Relaxed structures: amorphous SiO2/HfO2 with an oxide layer of 75% U and 25% Nd

Each slab has the added oxide between SiO2 below and HfO2 above. Learned potentials melted, quenched and relaxed it. DFT then relaxed only its middle, for up to 12 steps.

A slab (Hf24Nd2O117Si24U6), relaxed in r2SCAN:
173
Lattice="10.5 0 0 0 10.5 0 0 0 30" pbc="T T F"
O 3.003 5.303 5.007
O 2.218 7.992 5.041
O 0.328 6.162 5.24
O 0.389 10.054 5.277
Si 1.937 6.441 5.545
O 3.007 0.001 5.57
O 3.948 2.685 5.561
O 8.006 0.011 5.699
O 5.602 4.932 5.787
O 9.13 8.247 5.766
Si 1.809 9.397 5.803
Si 4.059 4.326 5.853
O 8.254 5.712 6.005
Si 9.542 6.713 6.118
Si 9.46 9.825 6.061
Si 3.913 1.186 6.28
O 5.473 0.71 6.436
Si 6.841 5.403 6.785
Si 6.946 0.243 6.942
O 2.064 6.485 7.171
O 3.537 4.511 7.334
O 1.465 8.93 7.366
O 6.519 6.773 7.608
O 10.076 6.903 7.645
O 9.767 10.467 7.551
O 3.166 1.264 7.725
O 7.048 4.171 7.84
O 6.835 9.361 7.812
O 7.665 1.368 7.893
Si 1.074 7.456 8.006
Si 9.141 1.09 8.568
O 3.392 9.178 8.639
Si 6.793 7.977 8.667
O 10.055 2.446 8.803
Si 3.45 4.248 8.894
Si 3.114 0.27 9.039
O 4.787 3.376 9.23
O 2.074 3.457 9.169
Si 6.356 3.832 9.277
O 1.147 7.328 9.598
O 8.079 7.748 9.645
O 3.522 5.642 9.714
O 5.613 8.132 9.743
Si 0.564 3.341 9.754
O 1.755 0.562 9.882
O 8.924 0.367 9.981
O 0.075 4.869 10.049
Si 4.265 8.935 10.002
O 6.428 5.232 10.097
O 4.318 0.083 10.214
O 7.07 2.692 10.185
Si 0.595 6.272 10.72
O 3.531 7.996 11.098
O 0.702 2.587 11.179
Si 3.433 6.365 11.173
Si 8.382 7.665 11.252
Si 1.331 1.1 11.382
O 9.839 6.963 11.467
Si 8.983 0.19 11.58
Si 6.287 5.454 11.696
O 1.907 6.034 11.687
Si 6.823 2.447 11.787
O 8.408 9.182 11.886
O 0.073 0.252 11.986
O 4.713 5.812 12.046
O 7.276 6.716 12.029
O 5.421 1.727 12.147
O 8.053 1.417 12.231
O 2.675 1.155 12.27
O 6.729 4.011 12.373
Si 4.039 1.649 13.023
O 3.791 3.164 13.551
O 4.27 0.614 14.257
O 9.676 0.377 14.69
O 8.146 3.528 14.659
O 2.089 5.056 15.021
O 6.834 0.72 15.112
O 5.409 5.782 15.288
O 4.673 8.321 15.318
U 3.794 4.224 15.361
U 8.941 1.809 15.484
O 5.631 3.404 15.962
U 5.318 10.496 15.979
O 0.152 2.741 16.097
U 7.154 4.752 16.118
O 3.176 2.438 16.283
O 8.802 5.696 16.261
Nd 0.707 5.813 16.76
O 2.334 7.647 16.758
U 4.497 7.366 16.941
O 10.122 8.24 16.939
O 6.546 8.952 16.927
O 8.016 2.953 17.102
O 1.176 0.3 17.223
O 3.627 5.197 17.18
O 8.652 0.575 17.29
O 3.949 9.82 17.3
Hf 1.633 2.225 17.429
O 6.435 5.984 17.712
O 5.678 1.078 17.784
Hf 1.377 9.036 17.917
U 8.517 9.081 17.864
O 1.392 4.12 18.133
O 4.13 7.122 18.728
Hf 7.342 1.798 18.797
O 8.462 7.385 19.021
O 1.068 6.807 19.081
O 2.726 1.727 19.204
O 10.145 9.529 19.207
Hf 4.332 0.282 19.304
O 6.762 3.621 19.329
O 7.73 10.184 19.364
O 2.508 9.483 19.541
Nd 2.889 5.167 19.582
Hf 7.019 5.692 19.673
O 9.004 5.054 19.81
O 5.386 9.244 19.791
O 5.675 1.571 20.246
Hf 10.077 6.882 20.34
O 8.791 1.859 20.361
O 5.131 5.187 20.375
O 0.658 3.113 20.798
Hf 9.217 10.424 20.897
O 7.073 7.088 21.125
Hf 2.156 1.983 21.159
Hf 5.613 3.379 21.168
O 3.558 3.422 21.334
Hf 9.36 3.799 21.299
O 0.268 8.399 21.428
Hf 5.868 8.564 21.533
Hf 2.23 9.033 21.466
O 3.493 0.304 21.587
O 3.873 8.012 21.641
O 0.588 0.469 21.659
O 0.157 5.497 21.68
O 7.364 4.287 21.754
O 7.414 10.068 21.812
O 2.11 1.837 23.313
O 5.607 1.837 23.309
O 9.108 1.839 23.31
O 2.11 7.084 23.297
O 5.613 7.088 23.296
O 9.117 7.085 23.294
O 2.113 4.555 23.496
O 5.611 4.558 23.488
O 9.112 4.557 23.494
O 2.111 9.809 23.501
O 5.61 9.811 23.504
O 9.113 9.811 23.498
Hf 0.361 0.425 23.792
Hf 3.86 0.426 23.797
Hf 7.362 0.426 23.793
Hf 0.363 5.672 23.776
Hf 3.862 5.674 23.775
Hf 7.362 5.675 23.774
Hf 2.112 3.09 24.895
Hf 5.611 3.093 24.89
Hf 9.11 3.091 24.892
Hf 2.111 8.333 24.884
Hf 5.612 8.335 24.886
Hf 9.113 8.334 24.882
O 3.865 7.041 25.248
O 7.364 7.042 25.248
O 0.357 1.792 25.267
O 3.863 1.795 25.27
O 7.359 1.797 25.266
O 0.362 4.235 25.31
O 3.863 4.239 25.31
O 7.358 4.241 25.308
O 0.361 7.036 25.252
O 0.361 9.478 25.314
O 3.858 9.482 25.319
O 7.364 9.483 25.314

A slab (Hf24Nd2O117Si24U6), relaxed in r2SCAN:
173
Lattice="10.5 0 0 0 10.5 0 0 0 30" pbc="T T F"
O 2.867 2.865 5.142
O 5.545 3.432 5.109
O 0.218 3.483 5.104
O 0.972 0.906 5.24
O 7.656 1.917 5.178
O 0.403 8.743 5.297
O 8.999 10.304 5.297
O 10.279 6.094 5.415
O 8.203 4.44 5.513
Si 1.363 2.436 5.631
Si 7.058 3.302 5.726
O 2.228 7.192 5.827
Si 0.024 10.211 5.819
Si 9.795 4.607 5.864
Si 7.805 0.562 6.042
Si 4.264 2.882 5.988
Si 0.621 7.326 6.037
O 6.435 10.212 6.038
O 4.045 9.175 6.287
O 4.459 1.349 6.517
Si 3.308 7.849 6.836
Si 5.028 10.358 6.82
O 4.31 6.599 7.126
O 4.238 3.925 7.246
O 1.403 2.57 7.252
O 6.815 3.069 7.296
O 10.083 4.404 7.476
O 0.079 10.281 7.456
O 8.265 0.832 7.587
O 0.199 7.421 7.622
O 2.075 5.135 7.657
Si 3.682 5.298 7.879
Si 1.043 3.939 8.052
O 2.537 8.238 8.225
O 5.268 10.115 8.4
Si 9.358 0.05 8.508
Si 1.132 7.793 8.899
O 8.643 9.181 8.933
Si 6.743 3.138 8.968
O 6.791 4.695 9.38
O 4.001 5.546 9.45
O 5.352 2.47 9.556
O 0.96 3.681 9.581
O 9.973 0.895 9.713
O 8.061 2.582 9.809
O 1.275 6.451 9.837
O 7.653 6.994 9.872
Si 5.14 9.648 9.944
O 0.651 8.891 10.024
O 4.499 8.154 10.072
Si 7.911 8.534 10.21
Si 7.156 5.651 10.631
Si 4.42 6.625 10.61
O 6.624 9.436 10.564
O 4.34 0.33 10.714
Si 9.166 1.844 10.745
Si 4.463 1.967 10.885
O 2.835 2.517 10.999
Si 1.38 3.236 11.034
O 5.746 6.081 11.344
Si 1.665 6.289 11.391
O 8.919 8.532 11.463
Si 0.006 8.783 11.539
O 10.455 2.577 11.553
O 8.176 5.043 11.737
O 3.208 6.602 11.694
O 8.409 0.926 11.829
O 1.449 4.703 11.876
O 5.205 2.428 12.206
O 0.737 7.401 12.169
O 0.169 9.878 12.7
Hf 9.023 4.724 13.548
O 8.486 2.755 13.736
U 8.864 0.605 13.886
Nd 6.115 3.091 14.123
O 4.136 4.531 14.107
O 9.46 6.673 14.054
O 6.769 7.771 14.053
O 0.377 4.236 14.448
U 2.309 4.322 14.368
O 2.453 2.281 14.541
O 1.893 6.478 14.489
O 2.11 9.292 14.456
O 7.104 0.734 14.743
O 7.534 5.084 14.745
U 0.647 8.09 14.687
O 10.459 1.058 14.848
O 9.116 9.098 14.879
U 7.795 7.261 15.456
Hf 1.863 0.692 15.69
O 5.137 2.454 16.061
O 10.361 6.958 16.34
O 2.465 4.536 16.496
O 0.747 9.428 16.554
O 3.782 0.19 16.655
O 6.242 7.334 16.718
U 5.448 0.984 17.269
O 1.427 1.474 17.311
O 10.261 4.144 17.467
U 1.04 5.389 17.602
O 8.463 7.873 17.55
O 1.977 7.243 17.705
O 6.998 1.836 17.948
Hf 10.427 8.364 18.021
O 6.582 9.872 18.436
Hf 6.759 7.826 18.649
O 4.406 1.959 19.003
O 10.3 6.459 19.065
Nd 2.339 0.783 19.208
O 4.966 6.73 19.192
O 9.339 9.754 19.186
O 3.963 9.423 19.282
O 9.179 2.248 19.384
Hf 3.078 7.611 19.447
Hf 7.952 0.743 19.531
O 2.483 5.565 19.51
O 1.593 3.003 19.692
O 1.238 8.809 19.72
O 7.541 6.273 19.935
Si 2.1 4.328 20.464
O 6.382 8.309 20.738
O 6.255 0.896 20.755
O 5.913 4.234 20.835
Hf 9.414 5.949 20.819
Hf 4.962 2.514 20.87
Hf 10.279 2.638 20.914
O 0.841 0.837 20.979
Hf 5.741 6.169 20.971
Hf 10.295 9.637 21.018
Hf 5.008 9.713 20.988
O 0.668 4.664 21.142
O 8.837 0.631 21.412
O 3.698 0.825 21.424
O 3.368 4.005 21.401
O 3.721 7.769 21.383
O 8.779 4.156 21.464
O 9.237 7.839 21.45
O 4.822 2.521 23.058
O 10.073 2.521 23.06
O 4.825 6.023 23.061
O 10.075 6.022 23.061
O 4.824 9.521 23.061
O 10.074 9.521 23.06
O 2.295 2.519 23.255
O 7.546 2.519 23.254
O 2.295 6.018 23.256
O 7.546 6.018 23.256
O 2.296 9.517 23.256
O 7.546 9.518 23.256
Hf 3.409 0.768 23.543
Hf 8.659 0.768 23.543
Hf 3.409 4.268 23.544
Hf 8.661 4.268 23.544
Hf 3.411 7.768 23.545
Hf 8.66 7.769 23.544
Hf 0.824 2.517 24.644
Hf 6.073 2.517 24.644
Hf 0.824 6.016 24.646
Hf 6.074 6.016 24.645
Hf 0.824 9.515 24.645
Hf 6.074 9.516 24.644
O 4.777 0.772 25.017
O 10.028 0.77 25.017
O 4.778 4.271 25.016
O 10.027 4.271 25.018
O 4.777 7.771 25.019
O 10.027 7.772 25.02
O 1.969 0.766 25.066
O 7.219 0.766 25.067
O 1.97 4.267 25.069
O 7.22 4.266 25.068
O 1.969 7.764 25.068
O 7.218 7.766 25.068

A slab (Hf24Nd2O117Si24U6), relaxed in r2SCAN:
173
Lattice="10.5 0 0 0 10.5 0 0 0 30" pbc="T T F"
O 1.528 5.65 5.113
O 10.086 7.745 5.213
O 2.357 2.89 5.315
O 7.409 8.107 5.301
O 4.692 8.739 5.254
O 2.846 0.21 5.362
O 0.362 1.265 5.388
O 3.949 4.829 5.738
O 2.122 8.178 5.733
Si 0.961 7.053 5.795
O 8.904 10.155 5.782
Si 1.901 1.433 5.877
Si 2.369 4.428 5.868
Si 8.849 8.543 5.934
O 8.444 2.309 6.014
O 6.804 4.389 6.027
Si 3.306 9.261 5.961
Si 5.981 8.136 6.064
Si 9.491 1.085 6.234
Si 5.364 5.053 6.508
O 5.612 6.641 6.548
Si 8.04 3.655 6.837
O 9.398 4.539 7.089
O 1.598 4.3 7.324
O 0.579 6.617 7.312
O 6.166 9.104 7.372
O 1.927 1.31 7.509
O 8.875 8.168 7.508
O 3.611 9.394 7.56
O 9.86 1.13 7.821
Si 0.256 5.11 7.827
O 5.057 4.369 7.939
O 7.438 3.297 8.315
Si 4.966 9.235 8.451
Si 0.757 1.27 8.626
Si 6.088 3.74 9.034
Si 8.762 8.32 9.112
O 4.919 0.087 9.3
O 0.316 5.103 9.419
O 1.164 0.054 9.55
O 7.845 9.623 9.526
O 0.569 2.546 9.605
O 4.799 8.043 9.585
O 5.497 2.451 9.71
O 10.236 8.431 9.739
O 8.091 7.094 9.966
O 6.518 4.707 10.223
O 2.298 8.326 10.253
Si 0.906 3.922 10.366
Si 0.978 9.216 10.389
Si 5.121 1.122 10.486
O 2.507 3.889 10.643
Si 3.766 8.107 10.883
Si 7.673 10.073 11.076
O 6.364 0.502 11.379
O 3.876 1.658 11.383
O 8.97 0.387 11.504
Si 7.852 7.103 11.592
Si 3.453 3.197 11.768
O 0.166 4.277 11.755
Si 6.219 4.734 11.806
O 4.243 9.36 11.839
O 3.626 6.866 11.919
O 0.722 9.606 11.932
O 4.736 4.137 12.01
O 7.518 8.69 11.976
O 6.532 6.309 12.081
O 9.152 6.456 12.35
Si 10.127 0.098 12.622
O 7.202 3.893 12.788
O 0.247 1.583 12.9
Si 10.308 5.423 12.861
O 2.562 3.14 13.137
O 1.126 6.215 13.37
U 5.189 9.667 13.722
O 4.928 1.028 13.908
O 9.524 9.946 13.916
U 3.077 6.856 14.001
O 5.149 7.8 14.005
O 9.908 4.423 14.112
O 3.721 5.143 14.287
O 2.627 8.704 14.289
U 1.054 2.706 14.434
O 2.114 1.079 14.837
U 7.768 3.906 14.835
O 6.639 10.01 15.015
O 7.545 1.922 15.147
O 7.383 5.798 15.064
O 5.623 3.537 15.376
O 10.226 2.065 15.607
Hf 5.589 1.463 15.895
Nd 8.797 10.465 15.896
O 4.304 9.925 16.072
Hf 2.159 10.01 16.072
O 2.228 3.74 16.251
O 3.709 6.733 16.265
O 0.36 9.319 16.371
U 4.158 4.566 16.535
O 8.243 4.126 16.715
O 4.28 2.48 17.132
Hf 7.722 6.219 17.146
O 9.396 7.15 17.093
O 6.484 7.807 17.133
O 1.967 0.92 17.516
Hf 4.642 8.228 17.517
O 6.388 0.93 17.565
O 5.628 5.246 17.658
O 2.491 8.79 17.811
Hf 0.25 8.161 18.121
O 8.565 9.639 18.113
Hf 2.356 2.715 18.271
O 3.391 4.513 18.544
O 1.166 6.571 18.92
O 4.672 9.783 18.972
O 8.022 5.553 19.052
O 0.535 9.949 19.217
Hf 2.526 10.257 19.306
Hf 5.643 1.365 19.36
O 0.913 3.533 19.36
O 4.699 7.224 19.478
O 7.929 1.528 19.587
O 3.443 1.622 19.565
O 5.808 3.33 19.808
Hf 4.853 5.229 19.937
U 8.794 10.136 19.923
O 9.603 8.098 19.973
Hf 1.246 5.247 20.274
Nd 8.124 3.618 20.456
O 7.041 8.379 20.521
Hf 8.226 6.824 20.615
Hf 5.04 8.874 20.82
O 6.136 0.181 20.947
O 3.151 5.309 21.024
O 9.873 5.399 21.073
O 6.569 5.515 21.124
O 3.152 9.668 21.072
O 9.862 0.495 21.152
O 1.283 1.682 22.735
O 4.784 1.68 22.737
O 8.286 1.683 22.736
O 1.286 6.93 22.735
O 4.785 6.93 22.732
O 8.284 6.933 22.734
O 1.289 4.404 22.931
O 4.787 4.404 22.932
O 8.287 4.405 22.93
O 1.291 9.655 22.933
O 4.787 9.654 22.932
O 8.287 9.656 22.931
Hf 3.04 0.269 23.222
Hf 6.537 0.269 23.221
Hf 10.039 0.269 23.219
Hf 3.038 5.519 23.219
Hf 6.537 5.519 23.218
Hf 10.038 5.519 23.217
Hf 1.288 2.932 24.32
Hf 4.787 2.934 24.321
Hf 8.288 2.934 24.32
Hf 1.288 8.182 24.319
Hf 4.787 8.181 24.319
Hf 8.286 8.183 24.319
O 3.035 1.641 24.692
O 6.537 1.64 24.692
O 10.038 1.637 24.692
O 3.038 4.082 24.749
O 6.538 4.081 24.746
O 10.037 4.078 24.742
O 3.039 6.89 24.689
O 6.535 6.889 24.689
O 10.036 6.887 24.689
O 6.537 9.33 24.747
O 10.038 9.327 24.742
O 3.038 9.331 24.751

A slab (Hf24Nd2O117Si24U6), relaxed in r2SCAN:
173
Lattice="10.5 0 0 0 10.5 0 0 0 30" pbc="T T F"
O 2.196 9.582 5.058
O 3.457 1.497 5.198
O 4.907 9.695 5.217
O 2.229 6.995 5.343
O 3.56 4.339 5.441
O 10.252 8.343 5.574
Si 3.481 10.419 5.629
Si 1.383 8.343 5.777
O 7.583 8.795 5.828
Si 3.714 2.834 6.127
Si 2.72 5.62 6.107
O 10.402 2.577 6.338
Si 6.082 9.27 6.293
O 9.355 0.16 6.414
O 1.267 4.969 6.428
Si 9.071 9.065 6.485
O 5.261 2.635 6.648
O 6.335 0.138 7.109
Si 0.986 3.529 7.102
Si 9.438 1.567 7.194
O 2.467 2.821 7.224
O 5.471 8.047 7.157
O 7.912 2.169 7.347
O 3.37 10.364 7.269
O 3.667 6.087 7.354
O 1.453 8.596 7.383
Si 6.341 1.71 7.464
O 9.073 8.654 8.073
Si 4.519 7.212 8.166
Si 2.511 9.425 8.287
O 0.241 3.894 8.475
O 10.253 1.353 8.588
O 9.43 6.233 8.814
O 3.45 8.221 8.877
O 6.27 1.986 9.087
O 8.21 3.962 9.434
Si 9.677 4.712 9.426
O 5.299 6.618 9.433
Si 9.216 7.718 9.369
O 1.79 10.309 9.404
Si 0.514 0.707 9.842
Si 7.02 3.066 10.08
O 7.956 8.318 10.224
O 0.025 7.853 10.404
O 5.733 3.95 10.536
O 0.952 1.981 10.687
O 3.405 2.608 10.858
O 10.321 4.891 10.873
O 10.193 10.319 10.93
O 7.658 2.455 11.441
Si 4.435 3.725 11.433
O 2.918 7.545 11.391
O 3.536 5.084 11.507
U 4.705 7.027 11.499
Si 2.097 2.279 11.746
Si 10.326 8.877 11.659
Si 7.624 8.969 11.706
O 6.1 8.576 11.94
O 7.751 0.042 12.095
Nd 1.361 5.73 12.142
O 6.01 5.918 12.329
O 5.069 0.578 12.443
O 8.985 8.459 12.479
Si 7.992 1.501 12.694
O 1.532 3.406 12.79
O 0.99 8.684 12.763
O 2.33 1.11 12.88
O 4.742 3.22 12.953
O 9.452 1.941 13.403
O 4.298 7.199 13.749
U 4.524 1.399 13.951
O 7.095 1.835 14.06
Hf 0.947 1.952 14.306
O 7.58 4.638 14.258
O 6.998 7.366 14.432
Si 0.845 8.935 14.396
O 2.162 6.127 14.56
O 10.252 4.369 14.662
U 6.005 5.908 14.666
O 0.602 10.49 14.718
O 10.449 7.708 14.946
Hf 8.457 3.118 15.019
Si 3.236 7.307 14.964
O 2.375 8.706 15.027
O 2.817 2.256 15.229
O 4.503 10.487 15.234
O 4.8 4.412 15.353
U 0.442 5.762 15.905
O 10.244 2.238 16.092
O 4.125 7.296 16.299
Hf 3.562 3.551 16.746
O 7.803 3.64 16.838
O 1.759 4.317 16.761
O 6.603 6.135 16.776
O 9.145 5.843 16.944
O 1.333 6.95 17.109
Nd 3.212 9.862 17.155
Si 7.757 5.159 17.426
O 4.348 1.825 17.502
Si 10.278 1.536 17.556
O 1.249 0.841 17.794
O 8.887 0.759 17.806
O 4.558 4.97 17.951
U 5.22 6.686 18.572
O 4.36 8.562 18.695
O 7.253 5.274 18.946
O 10.253 2.4 19.049
O 0.028 5.137 19.048
O 1.981 8.672 18.961
O 6.683 7.817 19.236
O 6.655 2.868 19.322
O 3.07 3.166 19.344
U 1.149 6.76 19.331
O 10.006 7.84 19.381
Hf 8.107 1.475 19.536
Hf 4.9 1.889 19.457
O 3.13 6.279 19.589
O 6.274 0.372 19.776
O 3.444 0.458 19.812
Hf 1.659 1.591 19.768
Hf 3.07 9.133 20.629
O 8.579 10.424 20.645
O 5.187 5.439 20.678
Hf 10.183 4.153 20.829
Hf 6.92 4.359 20.794
Hf 6.771 9.118 20.785
O 1.133 10.494 20.774
Hf 3.329 4.515 20.884
Hf 10.091 9.148 20.902
O 1.404 5.305 21.115
O 8.498 2.711 21.171
O 8.608 5.26 21.185
O 1.304 2.757 21.325
O 4.806 2.879 21.277
O 1.419 7.99 21.315
O 4.889 8.406 21.281
O 8.368 8.07 21.402
O 3.157 9.237 22.941
O 6.66 9.238 22.943
O 10.161 9.238 22.942
O 3.16 3.989 22.961
O 6.663 3.991 22.96
O 10.161 3.99 22.959
O 3.165 1.464 23.15
O 3.162 6.712 23.144
O 6.662 6.712 23.143
O 10.161 6.712 23.142
O 6.664 1.467 23.151
O 10.162 1.467 23.15
Hf 1.414 2.581 23.446
Hf 4.913 2.581 23.447
Hf 8.413 2.583 23.446
Hf 1.412 7.83 23.426
Hf 4.912 7.829 23.426
Hf 8.412 7.828 23.426
Hf 3.162 5.249 24.54
Hf 6.662 5.249 24.54
Hf 10.162 5.248 24.539
Hf 3.163 10.491 24.529
Hf 6.664 10.492 24.53
Hf 10.163 10.492 24.529
O 1.41 3.957 24.915
O 4.912 3.957 24.914
O 8.411 3.957 24.915
O 1.413 9.204 24.894
O 4.911 9.203 24.893
O 8.415 9.201 24.894
O 1.413 1.142 24.965
O 4.915 1.141 24.968
O 8.413 1.141 24.968
O 1.411 6.398 24.959
O 4.912 6.399 24.961
O 8.412 6.398 24.961

A slab (Hf24Nd2O117Si24U6), relaxed in r2SCAN:
173
Lattice="10.5 0 0 0 10.5 0 0 0 31" pbc="T T F"
O 2.8 1.732 5.445
O 3.78 4.45 5.539
O 2.109 9.531 5.678
O 5.702 6.305 5.794
O 2.849 6.98 5.87
Si 3.501 2.99 6.228
Si 4.111 5.93 6.189
O 8.087 7.658 6.264
Si 2.239 0.499 6.376
Si 1.842 8.138 6.519
O 0.204 7.961 6.576
O 4.866 2.257 6.718
O 8.111 5.045 6.666
Si 7.133 6.383 6.666
O 0.777 1.049 6.803
O 9.102 10.183 6.781
Si 9.228 8.556 7.033
O 8.94 2.442 7.091
Si 9.775 1.052 7.39
O 2.535 3.349 7.492
O 3.264 0.193 7.657
Si 8.142 3.76 7.691
O 4.159 5.885 7.813
O 6.579 3.515 7.969
O 2.259 8.384 8.088
Si 5.511 2.351 8.192
O 6.653 6.576 8.208
O 4.837 8.443 8.222
O 8.918 8.432 8.624
Si 3.508 9.333 8.551
Si 5.133 6.892 8.656
O 6.283 1.079 8.838
O 9.939 0.973 9.01
Si 2.794 3.078 9.062
O 8.663 4.085 9.202
O 4.367 2.756 9.261
O 1.901 1.815 9.563
O 2.203 4.329 9.904
O 3.572 9.825 10.094
Si 0.461 1.487 10.209
O 5.018 6.656 10.224
Si 8.608 8.557 10.188
Si 6.882 0.776 10.312
O 7.547 9.802 10.391
Si 8.77 3.348 10.628
O 0.122 5.884 10.69
O 7.761 2.068 10.802
O 10.284 2.835 10.805
O 8.186 7.083 10.778
O 9.919 8.868 11.043
Si 1.558 5.187 11.119
O 5.575 0.815 11.266
O 2.697 6.409 11.339
O 0.617 0.508 11.463
Si 4.294 5.96 11.489
Si 9.208 6.027 11.504
Si 4.165 10.444 11.482
O 4.532 4.406 11.665
O 8.492 4.558 11.667
O 3.348 1.015 12.32
O 4.68 9.187 12.337
Si 10.494 9.748 12.281
O 1.407 4.724 12.636
O 4.803 6.685 12.848
Nd 4.739 2.637 12.972
O 9.534 6.537 13.039
O 0.994 8.884 13.151
O 9.17 10.296 13.175
Si 5.189 8.138 13.42
Nd 1.578 6.767 13.718
O 6.783 8.388 13.774
O 6.568 1.079 13.895
O 6.989 5.691 14.007
U 7.666 10.279 14.625
U 8.303 6.59 14.84
O 4.312 8.259 14.764
O 4.603 3.496 15.13
O 2.639 5.409 15.4
O 10.469 6.745 15.623
O 8.758 9.017 15.589
O 8.616 4.927 15.866
O 6.352 9.826 16.199
U 3.747 4.46 16.608
O 7.123 7.275 16.622
O 2.145 7.958 16.614
Hf 4.307 8.467 16.719
Si 0.771 7.192 16.959
O 2.504 2.968 17.129
O 10.37 3.117 17.492
O 4.245 6.48 17.489
O 3.353 9.992 17.463
O 0.83 0.461 17.682
O 10.424 8.3 17.793
U 7.65 8.797 17.82
U 9.441 4.69 17.884
O 1.037 5.893 17.971
O 8.268 0.132 18.162
O 7.616 3.686 18.194
O 4.987 3.793 18.184
O 8.729 6.299 18.361
O 5.539 8.518 18.413
U 1.66 9.519 18.559
Hf 1.438 2.245 18.685
Si 6.323 4.126 19.018
O 2.765 8.084 19.403
O 6.28 5.699 19.545
Hf 4.59 6.988 19.525
O 2.451 0.702 19.744
O 2.262 3.616 19.838
O 7.699 8.861 19.805
O 10.283 1.946 19.946
O 10.202 4.53 19.991
Hf 1.4 5.692 20.092
O 10.295 9.722 20.115
Hf 8.797 0.572 20.228
O 3.401 5.672 20.444
O 6.492 3.455 20.468
O 6.741 0.584 20.75
O 0.559 7.165 20.931
O 5.544 7.504 21.211
Hf 10.293 3.216 21.637
Hf 6.898 5.836 21.632
Hf 2.932 0.616 21.724
O 4.402 2.157 21.686
Hf 3.267 3.85 21.669
Hf 6.634 9.132 21.652
O 8.576 2.08 21.766
O 8.11 7.447 21.85
Hf 10.09 8.575 21.768
Hf 6.497 2.192 21.919
O 1.694 2.196 21.987
O 1.386 4.754 22.095
O 8.422 4.717 22.212
O 1.405 9.874 22.22
O 8.536 9.98 22.154
O 4.835 10.08 22.22
O 5.076 4.814 22.256
O 3.177 3.441 23.829
O 6.677 3.44 23.831
O 10.176 3.442 23.833
O 3.177 8.69 23.83
O 6.676 8.691 23.831
O 10.175 8.692 23.829
O 3.177 0.717 24.026
O 6.677 0.718 24.027
O 10.176 0.719 24.027
O 3.177 5.968 24.027
O 6.678 5.967 24.027
O 10.178 5.97 24.023
Hf 1.426 4.856 24.315
Hf 4.927 4.856 24.315
Hf 8.427 4.855 24.314
Hf 1.426 10.106 24.312
Hf 4.927 10.105 24.314
Hf 8.426 10.106 24.314
Hf 3.177 2.191 25.413
Hf 6.677 2.193 25.415
Hf 10.177 2.191 25.415
Hf 3.177 7.441 25.414
Hf 6.678 7.44 25.414
Hf 10.177 7.44 25.413
O 1.426 1.045 25.837
O 4.927 1.045 25.839
O 8.427 1.047 25.84
O 1.43 3.486 25.787
O 4.923 3.486 25.788
O 8.424 3.487 25.789
O 1.426 6.295 25.839
O 4.928 6.295 25.839
O 8.429 6.295 25.84
O 1.425 8.736 25.785
O 4.926 8.735 25.788
O 8.425 8.736 25.787
